Relaxed structures from a DFT study of these cases:
- tetrakis(dimethylamido)hafnium adsorbed on a full inhibitor layer of (dimethylamino)trimethylsilane (bound by SiMe3(NMe2) → SiC5H14N* + ½ H2; 1.9 per nm²), less one molecule per cell, on bare Ru(0001)
- the reaction [C5H14NSi]* + Hf(NMe2)4 → NMe2* + [C5H14NSi]Hf(NMe2)3* (Hf(NMe2)4 = tetrakis(dimethylamido)hafnium) at a full inhibitor layer of (dimethylamino)trimethylsilane (bound by SiMe3(NMe2) → SiC5H14N* + ½ H2; 1.9 per nm²) on bare Ru(0001)
- the reaction Hf(NMe2)4 → C8H23HfN4* + H* (by C-H scission; Hf(NMe2)4 = tetrakis(dimethylamido)hafnium) at a full inhibitor layer of (dimethylamino)trimethylsilane (bound by SiMe3(NMe2) → SiC5H14N* + ½ H2; 1.9 per nm²), less one molecule per cell, on bare Ru(0001)
- tetrakis(dimethylamido)hafnium adsorbed on a full inhibitor layer of (dimethylamino)trimethylsilane (bound by SiMe3(NMe2) → SiC5H14N* + ½ H2; 1.9 per nm²) on bare Ru(0001)
- the reaction Hf(NMe2)4 → C8H23HfN4* + H* (by C-H scission; Hf(NMe2)4 = tetrakis(dimethylamido)hafnium) at a full inhibitor layer of (dimethylamino)trimethylsilane (bound by SiMe3(NMe2) → SiC5H14N* + ½ H2; 1.9 per nm²) on bare Ru(0001)

They can include metastable forms and reference structures, such as a clean host or a free molecule. Learned potentials proposed many of the starting structures, and made any amorphous part.

A slab (C15H42N3Ru100Si3), relaxed in r2SCAN+rVV10 with the first 50 atoms held:
163
Lattice="13.485 0 0 -6.7425 11.6784 0 0 0 25" pbc="T T F"
Ru 0 1.557 6
Ru 2.697 1.557 6
Ru 5.394 1.557 6
Ru 8.091 1.557 6
Ru 10.788 1.557 6
Ru -1.349 3.893 6
Ru 1.348 3.893 6
Ru 4.045 3.893 6
Ru 6.742 3.893 6
Ru 9.439 3.893 6
Ru -2.697 6.229 6
Ru 0 6.229 6
Ru 2.697 6.229 6
Ru 5.394 6.229 6
Ru 8.091 6.229 6
Ru -4.046 8.564 6
Ru -1.349 8.564 6
Ru 1.348 8.564 6
Ru 4.045 8.564 6
Ru 6.742 8.564 6
Ru -5.394 10.9 6
Ru -2.697 10.9 6
Ru 0 10.9 6
Ru 2.697 10.9 6
Ru 5.394 10.9 6
Ru 1.348 0.779 8.126
Ru 4.045 0.779 8.126
Ru 6.742 0.779 8.126
Ru 9.439 0.779 8.126
Ru 12.136 0.779 8.126
Ru 0 3.114 8.126
Ru 2.697 3.114 8.126
Ru 5.394 3.114 8.126
Ru 8.091 3.114 8.126
Ru 10.788 3.114 8.126
Ru -1.349 5.45 8.126
Ru 1.348 5.45 8.126
Ru 4.045 5.45 8.126
Ru 6.742 5.45 8.126
Ru 9.439 5.45 8.126
Ru -2.697 7.786 8.126
Ru 0 7.786 8.126
Ru 2.697 7.786 8.126
Ru 5.394 7.786 8.126
Ru 8.091 7.786 8.126
Ru -4.046 10.121 8.126
Ru -1.349 10.121 8.126
Ru 1.348 10.121 8.126
Ru 4.045 10.121 8.126
Ru 6.742 10.121 8.126
Ru 2.695 1.565 10.24
Ru 5.397 1.57 10.246
Ru 8.095 1.56 10.249
Ru 4.046 3.892 10.25
Ru 9.44 3.888 10.249
Ru -2.687 6.221 10.246
Ru -0.001 6.228 10.25
Ru -1.339 8.561 10.24
Ru 4.044 8.567 10.249
Ru 6.735 8.559 10.241
Ru 5.383 10.895 10.246
Ru 0.008 1.567 10.252
Ru 10.782 1.56 10.251
Ru -1.338 3.887 10.254
Ru 1.348 3.884 10.261
Ru 6.742 3.904 10.255
Ru 2.697 6.227 10.256
Ru 5.403 6.232 10.261
Ru 8.079 6.23 10.251
Ru -4.057 8.57 10.253
Ru 1.341 8.569 10.261
Ru -5.382 10.908 10.252
Ru -2.697 10.886 10.253
Ru 0.006 10.888 10.252
Ru 2.687 10.894 10.254
Ru 12.128 0.749 12.296
Ru 1.306 0.756 12.339
Ru 4.041 0.769 12.3
Ru 6.723 0.801 12.297
Ru 9.447 0.806 12.293
Ru 2.722 3.12 12.294
Ru 5.363 3.133 12.287
Ru 8.112 3.093 12.293
Ru 10.761 3.107 12.292
Ru 4.028 5.443 12.294
Ru -1.315 5.465 12.287
Ru 1.356 5.471 12.294
Ru 9.471 5.454 12.295
Ru -2.697 7.796 12.302
Ru -0.005 7.76 12.294
Ru 2.714 7.767 12.292
Ru 5.373 7.805 12.293
Ru 8.137 7.758 12.339
Ru -4.046 10.121 12.299
Ru 4.047 10.088 12.287
Ru 6.756 10.115 12.302
Ru -1.347 10.17 12.34
Ru 0.009 3.147 12.41
Ru 6.709 5.444 12.411
Ru 1.377 10.093 12.41
C 0.038 0.231 14.031
C 9.229 6.919 14.031
C -1.161 11.53 14.032
H 12.386 0.472 14.153
H 6.357 0.717 14.154
H 9.588 5.815 14.153
H 4.667 0.313 14.467
H -3.397 7.48 14.462
H 6.837 10.886 14.464
N 1.332 10.1 14.748
N 0.031 3.102 14.752
H 6.507 3.393 14.838
H -1.674 4.34 14.838
N 6.74 5.486 14.753
H 3.256 10.958 14.834
H 8.679 0.459 14.867
H 11.45 2.608 14.879
H 8.191 3.935 14.877
H 1.919 4.058 14.946
H 0.524 5.143 14.948
H 4.976 6.654 14.946
H 1.22 7.988 14.945
H 2.856 8.656 14.949
H 3.059 2.001 14.971
H 4.723 4.904 14.957
H -1.128 8.025 14.963
H 6.2 8.663 14.973
C -1.341 3.375 15.237
C 7.182 4.159 15.237
C 2.253 11.154 15.23
Si 0.623 1.469 15.295
C 0.894 4.172 15.3
C 5.384 5.708 15.303
Si 7.865 6.809 15.296
C 1.83 8.82 15.299
Si -0.379 10.402 15.293
C 2.439 1.501 15.719
C 6.938 8.37 15.723
C -1.254 8.809 15.714
H 2.779 0.461 15.778
H -2.326 9.03 15.772
H 7.675 9.179 15.786
H -1.375 3.415 16.334
H 7.167 4.109 16.334
H 2.301 11.169 16.327
H 0.878 4.167 16.401
H 5.4 5.703 16.404
H 1.83 8.838 16.4
H 2.599 1.964 16.697
H 6.453 8.277 16.699
H -0.932 8.436 16.691
H 6.84 0.682 16.801
H 12.173 0.899 16.801
H 9.323 5.411 16.799
C -0.237 1.052 16.917
C 8.656 6.267 16.917
C -0.307 11.352 16.917
H 0.188 0.116 17.293
H 9.257 7.101 17.294
H -1.328 11.45 17.3
H -0.081 1.811 17.689
H 7.92 6.024 17.689
H 0.278 10.836 17.684

A slab (C15H42N3Ru100Si3), relaxed in r2SCAN+rVV10 with the first 50 atoms held:
163
Lattice="13.485 0 0 -6.7425 11.6784 0 0 0 25" pbc="T T F"
Ru 0 1.557 6
Ru 2.697 1.557 6
Ru 5.394 1.557 6
Ru 8.091 1.557 6
Ru 10.788 1.557 6
Ru -1.349 3.893 6
Ru 1.348 3.893 6
Ru 4.045 3.893 6
Ru 6.742 3.893 6
Ru 9.439 3.893 6
Ru -2.697 6.229 6
Ru 0 6.229 6
Ru 2.697 6.229 6
Ru 5.394 6.229 6
Ru 8.091 6.229 6
Ru -4.046 8.564 6
Ru -1.349 8.564 6
Ru 1.348 8.564 6
Ru 4.045 8.564 6
Ru 6.742 8.564 6
Ru -5.394 10.9 6
Ru -2.697 10.9 6
Ru 0 10.9 6
Ru 2.697 10.9 6
Ru 5.394 10.9 6
Ru 1.348 0.779 8.126
Ru 4.045 0.779 8.126
Ru 6.742 0.779 8.126
Ru 9.439 0.779 8.126
Ru 12.136 0.779 8.126
Ru 0 3.114 8.126
Ru 2.697 3.114 8.126
Ru 5.394 3.114 8.126
Ru 8.091 3.114 8.126
Ru 10.788 3.114 8.126
Ru -1.349 5.45 8.126
Ru 1.348 5.45 8.126
Ru 4.045 5.45 8.126
Ru 6.742 5.45 8.126
Ru 9.439 5.45 8.126
Ru -2.697 7.786 8.126
Ru 0 7.786 8.126
Ru 2.697 7.786 8.126
Ru 5.394 7.786 8.126
Ru 8.091 7.786 8.126
Ru -4.046 10.121 8.126
Ru -1.349 10.121 8.126
Ru 1.348 10.121 8.126
Ru 4.045 10.121 8.126
Ru 6.742 10.121 8.126
Ru 1.347 3.885 10.241
Ru 4.048 3.895 10.247
Ru 6.74 3.898 10.25
Ru -0.002 6.224 10.243
Ru -4.057 8.566 10.236
Ru 1.351 8.571 10.25
Ru 4.04 8.564 10.249
Ru 6.736 8.562 10.248
Ru -5.379 10.899 10.207
Ru -2.692 10.905 10.225
Ru 2.681 1.548 10.257
Ru 0.012 1.553 10.265
Ru 5.402 1.563 10.251
Ru 8.092 1.554 10.26
Ru 10.786 1.556 10.255
Ru -1.337 3.89 10.254
Ru 9.441 3.892 10.263
Ru -2.696 6.226 10.258
Ru 2.7 6.228 10.26
Ru 5.398 6.217 10.265
Ru 8.074 6.228 10.255
Ru -1.338 8.58 10.253
Ru 0.013 10.898 10.255
Ru 2.693 10.892 10.262
Ru 5.396 10.904 10.256
Ru 4.065 0.808 12.285
Ru 6.722 0.793 12.304
Ru 9.468 0.791 12.296
Ru 12.079 0.776 12.302
Ru 2.734 3.098 12.292
Ru 5.359 3.09 12.284
Ru 8.105 3.08 12.295
Ru 10.773 3.104 12.297
Ru 4.018 5.442 12.288
Ru 9.46 5.434 12.28
Ru -1.372 5.476 12.281
Ru 1.366 5.463 12.286
Ru -0.001 7.742 12.277
Ru 8.127 7.741 12.339
Ru -2.671 7.804 12.284
Ru 2.716 7.77 12.291
Ru 5.376 7.787 12.304
Ru -4.045 10.131 12.316
Ru -1.378 10.11 12.336
Ru 4.064 10.126 12.287
Ru 6.735 10.109 12.316
Ru -0.015 3.169 12.405
Ru 6.737 5.41 12.402
Ru 1.364 10.11 12.398
Ru 1.338 0.81 12.505
C -5.299 10.846 13.752
H 7.129 10.32 14.045
C 8.655 7.462 14.405
C -1.605 9.612 14.415
H 6.851 1.138 14.54
H 5.043 7.868 14.537
Si 0.725 1.656 14.642
H 7.618 3.27 14.579
N 0.02 3.363 14.616
H 9.5 6.771 14.583
H 2.588 8.211 14.623
H -1.607 8.533 14.644
H 1.916 4.304 14.742
N 6.775 5.212 14.7
N 1.383 9.958 14.703
H 11.465 2.832 14.848
H 5.273 3.731 14.846
H 0.52 5.402 14.794
H 0.848 7.904 14.833
H -4.501 8.428 14.807
H -2.551 10.014 14.802
H -4.877 10.806 14.766
H 9.085 0.159 14.934
H -1.674 4.568 14.942
H 8.796 4.568 14.876
H 4.669 5.396 14.881
H 3.429 10.44 14.905
H 11.983 0.507 15.077
C 7.788 4.221 15.112
C 0.9 4.423 15.123
C 1.668 8.57 15.116
C -1.304 3.572 15.216
C 5.477 4.742 15.222
C 2.458 10.803 15.264
C 6.405 0.621 15.408
Si 7.222 6.839 15.37
C 5.681 7.89 15.438
Si -0.25 10.436 15.352
H 5.361 0.943 15.458
H 2.989 2.424 15.453
C 12.907 0.698 15.635
H 5.947 8.938 15.6
C 2.194 1.78 15.836
H 6.572 11.406 15.927
H 2.63 0.785 15.965
H 7.719 4.01 16.188
H 0.927 4.412 16.222
H 1.828 8.507 16.202
H 6.928 1.003 16.292
H -1.247 3.505 16.312
H 5.483 4.707 16.322
H 5.045 7.568 16.27
H 2.459 10.763 16.364
H 12.648 1.236 16.553
H 1.887 2.142 16.824
C 7.717 6.583 17.17
C -0.307 9.881 17.153
H 8.672 6.065 17.27
H -0.388 8.797 17.256
H 7.834 7.567 17.635
H -1.202 10.316 17.607
H 0.549 10.218 17.744
H 6.969 6.04 17.754

A slab (C15H42N3Ru100Si3), relaxed in r2SCAN+rVV10 with the first 50 atoms held:
163
Lattice="13.485 0 0 -6.7425 11.6784 0 0 0 25" pbc="T T F"
Ru 0 1.557 6
Ru 2.697 1.557 6
Ru 5.394 1.557 6
Ru 8.091 1.557 6
Ru 10.788 1.557 6
Ru -1.349 3.893 6
Ru 1.348 3.893 6
Ru 4.045 3.893 6
Ru 6.742 3.893 6
Ru 9.439 3.893 6
Ru -2.697 6.229 6
Ru 0 6.229 6
Ru 2.697 6.229 6
Ru 5.394 6.229 6
Ru 8.091 6.229 6
Ru -4.046 8.564 6
Ru -1.349 8.564 6
Ru 1.348 8.564 6
Ru 4.045 8.564 6
Ru 6.742 8.564 6
Ru -5.394 10.9 6
Ru -2.697 10.9 6
Ru 0 10.9 6
Ru 2.697 10.9 6
Ru 5.394 10.9 6
Ru 1.348 0.779 8.126
Ru 4.045 0.779 8.126
Ru 6.742 0.779 8.126
Ru 9.439 0.779 8.126
Ru 12.136 0.779 8.126
Ru 0 3.114 8.126
Ru 2.697 3.114 8.126
Ru 5.394 3.114 8.126
Ru 8.091 3.114 8.126
Ru 10.788 3.114 8.126
Ru -1.349 5.45 8.126
Ru 1.348 5.45 8.126
Ru 4.045 5.45 8.126
Ru 6.742 5.45 8.126
Ru 9.439 5.45 8.126
Ru -2.697 7.786 8.126
Ru 0 7.786 8.126
Ru 2.697 7.786 8.126
Ru 5.394 7.786 8.126
Ru 8.091 7.786 8.126
Ru -4.046 10.121 8.126
Ru -1.349 10.121 8.126
Ru 1.348 10.121 8.126
Ru 4.045 10.121 8.126
Ru 6.742 10.121 8.126
Ru 8.092 1.558 10.23
Ru 1.351 3.885 10.246
Ru 4.045 3.89 10.249
Ru -2.693 6.224 10.25
Ru 8.076 6.224 10.248
Ru -4.055 8.574 10.24
Ru 4.039 8.563 10.238
Ru 6.731 8.565 10.236
Ru -5.376 10.901 10.203
Ru -2.709 10.896 10.231
Ru 0.011 1.551 10.267
Ru 2.676 1.554 10.271
Ru 5.419 1.564 10.255
Ru 10.792 1.557 10.26
Ru -1.341 3.893 10.251
Ru 6.743 3.903 10.257
Ru 9.437 3.885 10.252
Ru -0.005 6.231 10.252
Ru 2.696 6.23 10.255
Ru 5.399 6.227 10.26
Ru -1.346 8.56 10.255
Ru 1.348 8.57 10.256
Ru 0.017 10.899 10.256
Ru 2.686 10.9 10.263
Ru 5.395 10.909 10.26
Ru 4.071 0.818 12.296
Ru 6.704 0.752 12.345
Ru 9.451 0.801 12.296
Ru 12.072 0.776 12.31
Ru 2.727 3.119 12.299
Ru 5.366 3.12 12.287
Ru 8.096 3.081 12.29
Ru 10.762 3.098 12.29
Ru 4.029 5.444 12.288
Ru -1.342 5.473 12.279
Ru 1.361 5.473 12.285
Ru 9.455 5.453 12.298
Ru 8.124 7.727 12.325
Ru -2.708 7.804 12.307
Ru -0.003 7.759 12.295
Ru 2.725 7.764 12.283
Ru 5.369 7.805 12.284
Ru -4.044 10.116 12.342
Ru -1.379 10.133 12.296
Ru 4.063 10.12 12.288
Ru 6.739 10.107 12.311
Ru -0.02 3.17 12.404
Ru 6.702 5.449 12.403
Ru 1.385 10.095 12.403
Ru 1.336 0.809 12.503
C -5.294 10.848 13.762
H 7.128 10.356 14.042
C 9.157 6.922 14.059
C -1.033 11.617 14.084
H 9.537 5.829 14.172
H -1.466 10.544 14.171
H 4.891 0.54 14.534
H -3.479 7.506 14.482
Si 0.711 1.662 14.638
N 0.007 3.37 14.615
N 6.664 5.477 14.732
H 1.322 7.851 14.724
N 1.332 9.961 14.725
H 11.448 2.847 14.83
H 6.434 3.383 14.773
H 1.905 4.306 14.755
H 0.514 5.41 14.785
H -0.294 8.584 14.782
H -4.881 10.821 14.778
H 8.831 1.47 14.935
H 8.115 3.932 14.878
H -1.685 4.584 14.915
H 4.642 4.898 14.871
H 4.899 6.648 14.921
H 3.258 9.124 14.909
H 6.147 8.66 15.035
H 3.226 10.891 14.961
H 11.95 0.553 15.053
C 0.885 4.431 15.125
C 0.735 8.675 15.149
C -1.321 3.587 15.2
C 7.093 4.148 15.204
C 5.297 5.69 15.256
Si 7.792 6.778 15.322
C 2.703 9.991 15.283
Si 0.349 11.368 15.319
H 2.979 2.409 15.465
C 12.876 0.711 15.618
C 8.234 1.088 15.769
C 2.169 1.785 15.849
C 6.827 8.294 15.807
H 6.51 11.403 15.896
H 2.584 0.786 16.01
H 7.538 9.095 16.028
H 7.628 1.909 16.156
H 0.9 4.428 16.224
H 0.734 8.576 16.242
H -1.278 3.529 16.297
H 7.043 4.082 16.3
H 5.286 5.648 16.356
H 2.685 9.949 16.383
H 12.626 1.243 16.542
H 8.904 0.774 16.575
H 6.26 8.096 16.721
H 1.854 2.175 16.824
H 9.225 5.316 16.791
H -1.197 10.078 16.829
C 8.577 6.185 16.927
C -0.457 10.872 16.947
H 5.764 0.069 17.348
H 9.196 6.998 17.319
H 7.838 5.943 17.697
H 0.268 10.554 17.702

A slab (C23H66HfN7Ru100Si3), relaxed in r2SCAN+rVV10 with the first 50 atoms held:
200
Lattice="13.485 0 0 -6.7425 11.6784 0 0 0 30" pbc="T T F"
Ru 0 1.557 6
Ru 2.697 1.557 6
Ru 5.394 1.557 6
Ru 8.091 1.557 6
Ru 10.788 1.557 6
Ru -1.349 3.893 6
Ru 1.348 3.893 6
Ru 4.045 3.893 6
Ru 6.742 3.893 6
Ru 9.439 3.893 6
Ru -2.697 6.229 6
Ru 0 6.229 6
Ru 2.697 6.229 6
Ru 5.394 6.229 6
Ru 8.091 6.229 6
Ru -4.046 8.564 6
Ru -1.349 8.564 6
Ru 1.348 8.564 6
Ru 4.045 8.564 6
Ru 6.742 8.564 6
Ru -5.394 10.9 6
Ru -2.697 10.9 6
Ru 0 10.9 6
Ru 2.697 10.9 6
Ru 5.394 10.9 6
Ru 1.348 0.779 8.126
Ru 4.045 0.779 8.126
Ru 6.742 0.779 8.126
Ru 9.439 0.779 8.126
Ru 12.136 0.779 8.126
Ru 0 3.114 8.126
Ru 2.697 3.114 8.126
Ru 5.394 3.114 8.126
Ru 8.091 3.114 8.126
Ru 10.788 3.114 8.126
Ru -1.349 5.45 8.126
Ru 1.348 5.45 8.126
Ru 4.045 5.45 8.126
Ru 6.742 5.45 8.126
Ru 9.439 5.45 8.126
Ru -2.697 7.786 8.126
Ru 0 7.786 8.126
Ru 2.697 7.786 8.126
Ru 5.394 7.786 8.126
Ru 8.091 7.786 8.126
Ru -4.046 10.121 8.126
Ru -1.349 10.121 8.126
Ru 1.348 10.121 8.126
Ru 4.045 10.121 8.126
Ru 6.742 10.121 8.126
Ru 5.399 1.58 10.232
Ru 8.105 1.566 10.233
Ru 10.791 1.556 10.247
Ru 1.338 3.891 10.246
Ru 4.043 3.898 10.241
Ru 6.734 3.9 10.244
Ru -4.048 8.57 10.25
Ru -1.34 8.571 10.225
Ru 4.029 8.563 10.246
Ru 6.729 8.567 10.237
Ru -5.376 10.898 10.195
Ru -2.689 10.891 10.236
Ru 0.013 10.886 10.247
Ru 5.396 10.909 10.246
Ru 0.012 1.548 10.262
Ru 2.674 1.553 10.259
Ru -1.336 3.896 10.257
Ru 9.447 3.906 10.274
Ru -2.688 6.213 10.262
Ru -0.012 6.213 10.258
Ru 2.687 6.237 10.26
Ru 5.394 6.225 10.259
Ru 8.069 6.231 10.252
Ru 1.343 8.577 10.29
Ru 2.687 10.897 10.262
Ru 4.06 0.802 12.282
Ru 6.727 0.818 12.269
Ru 9.468 0.815 12.286
Ru 12.093 0.775 12.289
Ru 2.719 3.12 12.281
Ru 5.35 3.128 12.27
Ru 8.104 3.101 12.287
Ru 10.77 3.088 12.311
Ru 1.379 5.449 12.297
Ru 9.394 5.443 12.306
Ru 4 5.453 12.284
Ru -2.682 7.848 12.277
Ru 0.015 7.783 12.308
Ru 2.707 7.779 12.298
Ru 5.36 7.798 12.297
Ru 8.087 7.759 12.309
Ru -4.01 10.09 12.329
Ru 4.064 10.131 12.278
Ru 6.744 10.113 12.298
Ru 0.013 3.112 12.397
Ru 6.702 5.409 12.396
Ru 1.391 10.134 12.413
Ru -1.345 10.202 12.353
Ru 1.346 0.781 12.493
Ru -1.357 5.547 12.462
H 10.763 4.659 13.332
C -5.259 10.804 13.745
H 6.22 0.956 14.008
H 7.181 10.292 14.043
C -1.162 11.625 13.992
H -2.171 7.548 14.188
C -1.318 6.783 14.29
H -0.389 7.432 14.255
H 4.626 0.359 14.406
H 9.139 6.527 14.406
C 8.459 7.394 14.363
H 4.889 8.046 14.465
N 0.145 3.061 14.628
H 9.104 0.566 14.719
Si 0.939 1.411 14.71
H 7.166 3.278 14.724
N 6.51 5.282 14.717
H -4.779 10.705 14.729
H 3.465 10.855 14.745
H 4.893 3.926 14.814
H 2.015 4.031 14.776
H 0.611 5.11 14.791
H 4.415 5.634 14.756
H -4.477 8.238 14.798
N 1.425 10.326 14.779
H 11.683 2.304 14.923
H 2.707 8.665 14.931
H -1.646 4.057 14.984
H 8.448 4.46 15.011
C 0.99 4.14 15.138
C 2.523 11.246 15.146
C 7.407 4.225 15.229
C 5.152 4.932 15.167
H 1.005 8.29 15.209
H 12.338 0.098 15.343
C -1.174 3.127 15.27
Si 7.002 6.905 15.35
C 5.556 8.077 15.347
H 3.256 2.209 15.368
H 10.358 5.126 15.371
C 1.781 9.03 15.387
H 5.919 9.106 15.417
Si -0.185 10.912 15.394
N -1.386 6.318 15.652
H -1.439 8.771 15.739
C -0.229 0.419 15.843
C 2.47 1.603 15.823
H 2.891 0.609 16.006
H 2.232 6.098 16.012
C -2.715 5.881 16.053
H -3.426 6.707 16.115
H 7.452 1.435 16.226
H 1.005 4.124 16.239
H 4.921 7.886 16.216
H -6.457 11.202 16.198
H 2.621 11.338 16.237
H 7.277 4.086 16.311
H 5.085 4.943 16.266
C -1.125 9.623 16.338
H -1.077 3.094 16.362
H 1.931 9.132 16.471
C 6.873 0.608 16.638
H -0.504 1.003 16.726
H -2.03 10.121 16.702
H 2.212 2.031 16.797
H 5.902 1.008 16.95
H 3.262 7.213 16.891
H -2.697 5.401 17.045
C 2.543 6.396 17.016
C 7.38 6.69 17.189
H -0.579 9.267 17.218
H 8.231 6.042 17.403
H 7.384 0.251 17.536
H 3.09 5.554 17.471
Hf -0.504 6.251 17.549
H 7.606 7.675 17.611
H -3.083 8.173 17.643
H 6.514 6.303 17.736
N 1.425 6.824 17.83
H 0.559 2.61 18.332
H 11.509 2.842 18.457
H 1.533 4.086 18.464
N -0.545 4.417 18.477
C -2.853 8.045 18.701
H 2.494 8.404 18.74
C 0.61 3.608 18.8
H 10.868 4.444 18.873
N -1.655 7.258 18.887
C -1.749 3.788 18.977
C 1.899 7.518 19.012
H -2.748 9.049 19.139
H -3.721 7.569 19.181
H 2.547 6.874 19.627
H 1.068 7.855 19.631
H 0.696 3.444 19.886
H -1.655 3.548 20.047
C -1.399 7.04 20.3
H -0.555 6.361 20.445
H -2.272 6.593 20.797
H -1.172 7.982 20.822

A slab (C23H66HfN7Ru100Si3), relaxed in r2SCAN+rVV10 with the first 50 atoms held:
200
Lattice="13.485 0 0 -6.7425 11.6784 0 0 0 30" pbc="T T F"
Ru 0 1.557 6
Ru 2.697 1.557 6
Ru 5.394 1.557 6
Ru 8.091 1.557 6
Ru 10.788 1.557 6
Ru -1.349 3.893 6
Ru 1.348 3.893 6
Ru 4.045 3.893 6
Ru 6.742 3.893 6
Ru 9.439 3.893 6
Ru -2.697 6.229 6
Ru 0 6.229 6
Ru 2.697 6.229 6
Ru 5.394 6.229 6
Ru 8.091 6.229 6
Ru -4.046 8.564 6
Ru -1.349 8.564 6
Ru 1.348 8.564 6
Ru 4.045 8.564 6
Ru 6.742 8.564 6
Ru -5.394 10.9 6
Ru -2.697 10.9 6
Ru 0 10.9 6
Ru 2.697 10.9 6
Ru 5.394 10.9 6
Ru 1.348 0.779 8.126
Ru 4.045 0.779 8.126
Ru 6.742 0.779 8.126
Ru 9.439 0.779 8.126
Ru 12.136 0.779 8.126
Ru 0 3.114 8.126
Ru 2.697 3.114 8.126
Ru 5.394 3.114 8.126
Ru 8.091 3.114 8.126
Ru 10.788 3.114 8.126
Ru -1.349 5.45 8.126
Ru 1.348 5.45 8.126
Ru 4.045 5.45 8.126
Ru 6.742 5.45 8.126
Ru 9.439 5.45 8.126
Ru -2.697 7.786 8.126
Ru 0 7.786 8.126
Ru 2.697 7.786 8.126
Ru 5.394 7.786 8.126
Ru 8.091 7.786 8.126
Ru -4.046 10.121 8.126
Ru -1.349 10.121 8.126
Ru 1.348 10.121 8.126
Ru 4.045 10.121 8.126
Ru 6.742 10.121 8.126
Ru 8.094 1.561 10.229
Ru 10.791 1.557 10.244
Ru 1.338 3.889 10.247
Ru 4.045 3.893 10.246
Ru -4.051 8.567 10.244
Ru -1.343 8.563 10.232
Ru 4.029 8.561 10.247
Ru 6.729 8.566 10.237
Ru -5.376 10.897 10.195
Ru -2.706 10.9 10.221
Ru 0.02 10.901 10.248
Ru 5.397 10.912 10.249
Ru 0.01 1.549 10.263
Ru 2.678 1.552 10.262
Ru 5.419 1.571 10.256
Ru -1.336 3.898 10.261
Ru 6.732 3.899 10.251
Ru 9.445 3.902 10.271
Ru -2.695 6.212 10.266
Ru -0.012 6.212 10.258
Ru 2.688 6.234 10.261
Ru 5.392 6.225 10.258
Ru 8.067 6.228 10.252
Ru 1.346 8.576 10.28
Ru 2.688 10.903 10.255
Ru 4.07 0.817 12.292
Ru 6.708 0.753 12.348
Ru 9.448 0.825 12.281
Ru 12.088 0.782 12.289
Ru 2.719 3.117 12.285
Ru 5.364 3.114 12.285
Ru 8.085 3.086 12.291
Ru 10.764 3.087 12.314
Ru 1.379 5.446 12.296
Ru 4.003 5.449 12.288
Ru 9.387 5.428 12.305
Ru -2.697 7.831 12.278
Ru 0.019 7.771 12.301
Ru 2.707 7.77 12.295
Ru 5.355 7.803 12.29
Ru 8.082 7.761 12.31
Ru -4.027 10.104 12.313
Ru 4.064 10.131 12.272
Ru 6.745 10.114 12.299
Ru -1.371 10.155 12.282
Ru 0.008 3.119 12.398
Ru 6.695 5.428 12.393
Ru 1.411 10.14 12.399
Ru 1.342 0.787 12.495
Ru -1.364 5.557 12.466
H 10.761 4.659 13.335
C -5.259 10.813 13.749
H 7.183 10.298 14.041
C -1.068 11.579 14.041
H -1.512 10.494 14.11
H -0.401 7.534 14.209
H -2.187 7.646 14.164
C -1.327 6.879 14.257
H 9.116 6.612 14.443
C 8.425 7.465 14.382
H 4.839 0.498 14.474
H 4.849 8.101 14.542
N 0.139 3.098 14.629
H 3.733 10.374 14.624
H 9.717 0.303 14.665
Si 0.923 1.441 14.703
H 7.094 3.369 14.711
N 6.467 5.37 14.719
H 4.373 5.725 14.728
N 1.622 10.327 14.73
H -4.794 10.731 14.74
H 4.85 4.015 14.82
H 2.012 4.07 14.77
H 0.605 5.149 14.802
H -4.528 8.327 14.799
H 2.456 8.39 14.814
H 11.655 2.39 14.918
H -1.62 4.136 15.018
H 8.396 4.528 15.005
C 0.988 4.175 15.139
C 2.911 10.963 15.062
C 7.352 4.304 15.223
C 5.104 5.027 15.159
H 0.743 8.468 15.24
H 12.305 0.148 15.304
C -1.175 3.186 15.279
H 10.389 5.238 15.343
C 1.692 8.984 15.334
H 3.226 2.251 15.388
Si 6.976 6.978 15.375
C 5.536 8.157 15.404
H 5.91 9.184 15.432
Si 0.22 11.306 15.362
H 8.248 1.766 15.57
N -1.376 6.456 15.634
C 13.221 0.453 15.818
C 2.448 1.623 15.826
H 2.884 0.631 15.984
C -2.695 5.983 16.042
H -3.42 6.795 16.129
C 7.601 1.161 16.204
H 1.003 4.149 16.239
H 3.071 10.991 16.152
H 6.978 11.225 16.168
H 7.225 4.158 16.305
H 5.021 5.057 16.257
H 2.331 5.825 16.339
H 4.938 7.994 16.304
H -1.079 9.381 16.283
H -1.075 3.126 16.37
H 1.951 9.05 16.396
H 6.745 1.772 16.501
H -0.543 1.03 16.704
C -0.624 10.288 16.692
H 2.18 2.024 16.81
H 3.267 7.212 16.86
H -2.657 5.48 17.02
H 8.147 0.893 17.113
H -1.435 10.892 17.111
C 2.598 6.419 17.214
C 7.382 6.73 17.203
H 8.245 6.09 17.387
H -2.93 8.451 17.396
Hf -0.479 6.371 17.524
H 0.03 9.993 17.517
H 7.601 7.71 17.641
H 6.531 6.319 17.756
H 3.185 5.78 17.895
N 1.434 6.978 17.866
H 0.468 2.722 18.346
H 11.419 3.017 18.463
H 1.478 4.173 18.475
N -0.594 4.554 18.484
C -2.776 8.337 18.47
H 2.456 8.709 18.525
N -1.638 7.49 18.749
C 0.543 3.72 18.811
H -2.664 4.636 18.882
H -3.698 7.925 18.906
C 1.834 7.889 18.92
H -2.633 9.343 18.89
C -1.814 3.956 18.984
H 0.964 8.334 19.404
H 2.434 7.379 19.69
H 0.624 3.559 19.898
H -1.724 3.713 20.054
C -1.44 7.333 20.179
H -0.62 6.639 20.387
H -2.343 6.937 20.667
H -1.202 8.293 20.66
